Relaxed structures from a DFT study of these cases:
- B in place of one Si atom in the top plane of the Mo/Si-terminated tetragonal MoSi2(110) surface
- B in place of one Si atom 2.3 Å below the Mo/Si-terminated tetragonal MoSi2(110) surface
- B in place of one Si atom 4.5 Å below the Mo/Si-terminated tetragonal MoSi2(110) surface

They can include metastable forms, forms that only their symmetry keeps from distorting, and reference structures, such as a clean host or a free molecule. Many lattices were held, and may come from another functional. Learned potentials proposed many of the starting structures, and made any amorphous part.

A slab (1 B, 18 Mo and 35 Si atoms), relaxed in rev-vdW-DF2 with the first 18 atoms held:
54
Lattice="7.8727 0 0 -3.9298 6.8142 0 0 0 24.9" pbc="T T F"
Si -0.647 1.121 5.5
Mo 1.969 1.136 5.5
Si 4.585 1.15 5.5
Mo -1.965 3.407 5.5
Si 0.651 3.421 5.5
Si 3.292 3.393 5.5
Si -3.283 5.693 5.5
Si -0.642 5.664 5.5
Mo 1.974 5.678 5.5
Mo 0 0 7.773
Si 2.616 0.014 7.773
Si -1.318 2.286 7.773
Si 1.322 2.257 7.773
Mo 3.938 2.271 7.773
Si -2.612 4.529 7.773
Mo 0.004 4.543 7.773
Si 2.62 4.557 7.773
Si 1.327 6.8 7.773
Si -0.65 1.129 10.043
Mo 1.967 1.135 10.042
Si 4.589 1.142 10.04
Mo -1.964 3.405 10.041
Si 0.651 3.421 10.049
Si 3.289 3.394 10.044
Si -3.28 5.69 10.046
Si -0.642 5.663 10.049
Mo 1.974 5.681 10.04
Si 2.632 0.008 12.313
Si 1.304 2.261 12.315
Mo 3.935 2.27 12.301
Si 6.549 2.284 12.346
Si -2.608 4.526 12.309
Mo 0.009 4.546 12.319
Si 2.618 4.563 12.305
Si 1.331 6.798 12.34
Mo 3.944 6.81 12.312
Si 3.201 3.31 14.472
Si -3.164 5.773 14.511
Si -0.643 1.122 14.636
Mo 1.979 1.145 14.562
Si 4.598 1.136 14.611
Mo 5.896 3.403 14.557
Mo 1.987 5.655 14.602
Si 0.617 3.422 14.667
Si -0.627 5.658 14.656
B 3.984 4.517 15.892
Mo 3.957 2.375 16.731
Mo 3.967 6.712 16.746
Mo -0.083 4.562 16.819
Si 5.265 0.049 16.902
Si 2.667 0.118 16.914
Si 1.331 2.209 16.922
Si -1.309 2.283 16.871
Si 2.387 4.589 17.185

A slab (1 B, 18 Mo and 35 Si atoms), relaxed in rev-vdW-DF2 with the first 18 atoms held:
54
Lattice="7.8727 0 0 -3.9298 6.8142 0 0 0 24.9" pbc="T T F"
Si -0.647 1.121 5.5
Mo 1.969 1.136 5.5
Si 4.585 1.15 5.5
Mo -1.965 3.407 5.5
Si 0.651 3.421 5.5
Si 3.292 3.393 5.5
Si -3.283 5.693 5.5
Si -0.642 5.664 5.5
Mo 1.974 5.678 5.5
Mo 0 0 7.773
Si 2.616 0.014 7.773
Si -1.318 2.286 7.773
Si 1.322 2.257 7.773
Mo 3.938 2.271 7.773
Si -2.612 4.529 7.773
Mo 0.004 4.543 7.773
Si 2.62 4.557 7.773
Si 1.327 6.8 7.773
Mo 1.968 1.135 10.036
Si 4.587 1.147 10.049
Mo -1.965 3.407 10.037
Si 0.653 3.418 10.049
Si 3.29 3.397 10.049
Si -3.281 5.689 10.049
Si -0.645 5.668 10.049
Mo 1.975 5.679 10.036
Si -0.648 1.123 10.05
Si 2.617 0.008 12.323
Si -1.311 2.274 12.314
Si 1.32 2.264 12.318
Mo 3.937 2.271 12.304
Si -2.618 4.54 12.322
Mo 0.006 4.544 12.304
Si 2.626 4.554 12.323
Mo -3.928 6.811 12.313
Si 1.322 6.806 12.318
Mo -1.966 3.408 14.54
Si -0.639 1.108 14.603
Mo 1.977 1.149 14.566
Si 4.588 1.147 14.601
Si 0.652 3.417 14.601
Si 3.292 3.406 14.604
Si -0.654 5.671 14.604
Mo 1.958 5.678 14.566
Si -3.277 5.683 14.659
Mo 4.006 2.335 16.747
B -2.283 3.958 16.708
Mo -0.085 4.516 16.747
Mo -0.005 0.009 16.788
Si -1.263 2.189 16.846
Si 2.587 0.028 16.865
Si 1.383 2.277 16.874
Si 2.623 4.589 16.865
Si 1.279 6.757 16.874

A slab (1 B, 18 Mo and 35 Si atoms), relaxed in rev-vdW-DF2 with the first 18 atoms held:
54
Lattice="7.8727 0 0 -3.9298 6.8142 0 0 0 24.9" pbc="T T F"
Si -0.647 1.121 5.5
Mo 1.969 1.136 5.5
Si 4.585 1.15 5.5
Mo -1.965 3.407 5.5
Si 0.651 3.421 5.5
Si 3.292 3.393 5.5
Si -3.283 5.693 5.5
Si -0.642 5.664 5.5
Mo 1.974 5.678 5.5
Mo 0 0 7.773
Si 2.616 0.014 7.773
Si -1.318 2.286 7.773
Si 1.322 2.257 7.773
Mo 3.938 2.271 7.773
Si -2.612 4.529 7.773
Mo 0.004 4.543 7.773
Si 2.62 4.557 7.773
Si 1.327 6.8 7.773
Si -0.648 1.126 10.047
Mo 1.97 1.135 10.035
Mo -1.964 3.408 10.032
Si 3.288 3.396 10.047
Mo 1.972 5.678 10.032
Si 4.584 1.144 10.051
Si 0.651 3.421 10.053
Si -3.278 5.69 10.051
Si -0.647 5.672 10.057
Si 1.319 2.263 12.299
Mo 3.942 2.273 12.296
Si 6.555 2.279 12.316
Si -2.612 4.538 12.316
Mo -0.002 4.553 12.317
Si 2.625 4.554 12.316
Si 1.318 6.805 12.316
Mo 3.94 6.811 12.296
Si -1.292 6.79 12.39
Mo 1.953 1.164 14.521
Mo -1.955 3.427 14.547
Mo 1.951 5.68 14.547
Si 4.542 1.093 14.583
Si 7.22 1.113 14.586
Si 0.639 3.442 14.573
Si 3.302 3.394 14.586
B -0.525 5.461 14.635
Si -3.212 5.702 14.583
Si -1.262 6.738 16.587
Mo 3.933 2.243 16.738
Mo 0.001 4.549 16.692
Mo -3.903 6.804 16.738
Si 1.344 2.219 16.828
Si -1.31 2.302 16.819
Si 5.254 4.488 16.83
Si 2.601 4.558 16.819
Si 1.364 6.786 16.83

A slab (1 B, 18 Mo and 35 Si atoms), relaxed in rev-vdW-DF2 with the first 18 atoms held:
54
Lattice="7.8727 0 0 -3.9298 6.8142 0 0 0 24.9" pbc="T T F"
Si -0.647 1.121 5.5
Mo 1.969 1.136 5.5
Si 4.585 1.15 5.5
Mo -1.965 3.407 5.5
Si 0.651 3.421 5.5
Si 3.292 3.393 5.5
Si -3.283 5.693 5.5
Si -0.642 5.664 5.5
Mo 1.974 5.678 5.5
Mo 0 0 7.773
Si 2.616 0.014 7.773
Si -1.318 2.286 7.773
Si 1.322 2.257 7.773
Mo 3.938 2.271 7.773
Si -2.612 4.529 7.773
Mo 0.004 4.543 7.773
Si 2.62 4.557 7.773
Si 1.327 6.8 7.773
Mo 1.97 1.135 10.025
Si 7.222 1.126 10.041
Mo -1.965 3.406 10.025
Si 0.65 3.42 10.046
Si 3.291 3.394 10.04
Si -3.282 5.693 10.046
Si -0.645 5.67 10.04
Mo 1.966 5.691 10.046
Si 4.609 1.109 10.13
Si 2.716 0.022 12.294
Mo 7.848 0.003 12.284
Si 6.497 2.202 12.294
Si 1.307 2.262 12.292
Mo 3.932 2.282 12.285
Si -2.608 4.544 12.292
Mo 0.014 4.566 12.284
Si 2.603 4.587 12.287
B 1.403 6.665 12.275
Mo 1.965 1.138 14.526
Si 4.597 1.128 14.491
Mo -1.966 3.41 14.525
Mo 1.962 5.697 14.494
Si 7.222 1.121 14.561
Si 0.644 3.429 14.56
Si 3.29 3.394 14.555
Si -3.288 5.701 14.56
Si -0.641 5.667 14.562
Mo 3.939 2.268 16.708
Mo 0.007 4.547 16.726
Mo 3.937 6.813 16.726
Si 2.607 0.032 16.807
Si 1.333 2.241 16.812
Si 6.542 2.301 16.806
Si 5.268 4.51 16.811
Si 2.609 4.575 16.792
Si 1.332 6.79 16.786
